Relaxed surfaces of RuIr4 (I4/m)

Miller indices refer to the conventional cell with roughly a = 6.1 Å, c = 3.9 Å. A slab's termination, or an adsorbate's site, needn't be the most stable one. Unless it was free, the lattice is the bulk crystal's, which may come from another functional.

A (231) slab (56 Ir and 14 Ru atoms), relaxed in r2SCAN:
70
Lattice="9.3842 0 0 -0.7848 9.7339 0 0 0 25.1902" pbc="T T F"
Ru 8.569 9.622 7.359
Ir 1.494 8.334 7.65
Ir 6.302 8.314 7.659
Ir 3.922 7.086 7.916
Ir 8.594 7.075 7.907
Ir 6.278 5.75 8.202
Ir 1.569 5.762 8.204
Ir 3.906 4.492 8.503
Ir 8.59 4.451 8.511
Ru 1.578 3.183 8.812
Ru 6.278 3.155 8.83
Ir 8.624 1.831 9.003
Ir 3.928 1.873 9.102
Ir 1.598 0.53 9.318
Ir 6.252 0.519 9.336
Ir 3.141 8.961 9.613
Ir 7.824 8.95 9.685
Ir 0.772 7.584 10.02
Ir 5.431 7.608 10.014
Ru 7.807 6.249 10.311
Ru 3.125 6.277 10.296
Ir 0.774 4.945 10.591
Ir 5.471 4.946 10.604
Ir 3.113 3.62 10.912
Ir 7.802 3.618 10.921
Ir 0.79 2.297 11.198
Ir 5.488 2.298 11.219
Ir 3.127 0.98 11.516
Ir 7.824 0.98 11.531
Ru -0.003 9.404 11.836
Ru 4.695 9.412 11.823
Ir 2.345 8.099 12.107
Ir 7.035 8.09 12.126
Ir -0.007 6.776 12.427
Ir 4.678 6.792 12.458
Ir 2.355 5.451 12.733
Ir 7.041 5.467 12.763
Ir 4.688 4.144 13.083
Ir -0.002 4.153 13.064
Ru 2.338 2.831 13.368
Ru 7.036 2.839 13.355
Ir -0.006 1.529 13.66
Ir 4.691 1.529 13.674
Ir 2.33 0.211 13.971
Ir 7.028 0.212 13.992
Ir 3.92 8.623 14.278
Ir 8.615 8.625 14.27
Ir 1.563 7.297 14.587
Ir 6.259 7.298 14.599
Ru 3.909 5.966 14.894
Ru 8.61 5.994 14.879
Ir 1.602 4.635 15.176
Ir 6.261 4.659 15.17
Ir 8.594 3.293 15.505
Ir 3.892 3.282 15.577
Ir 1.566 1.99 15.854
Ir 6.22 1.979 15.872
Ir 3.89 0.636 16.088
Ir 8.578 0.678 16.188
Ru 0.755 9.088 16.36
Ru 5.455 9.06 16.379
Ir 3.127 7.751 16.687
Ir 7.827 7.792 16.679
Ir 0.755 6.493 16.988
Ir 5.464 6.481 16.986
Ir 3.111 5.157 17.274
Ir 7.823 5.168 17.283
Ir 0.732 3.928 17.531
Ir 5.539 3.909 17.54
Ru 7.848 2.621 17.832
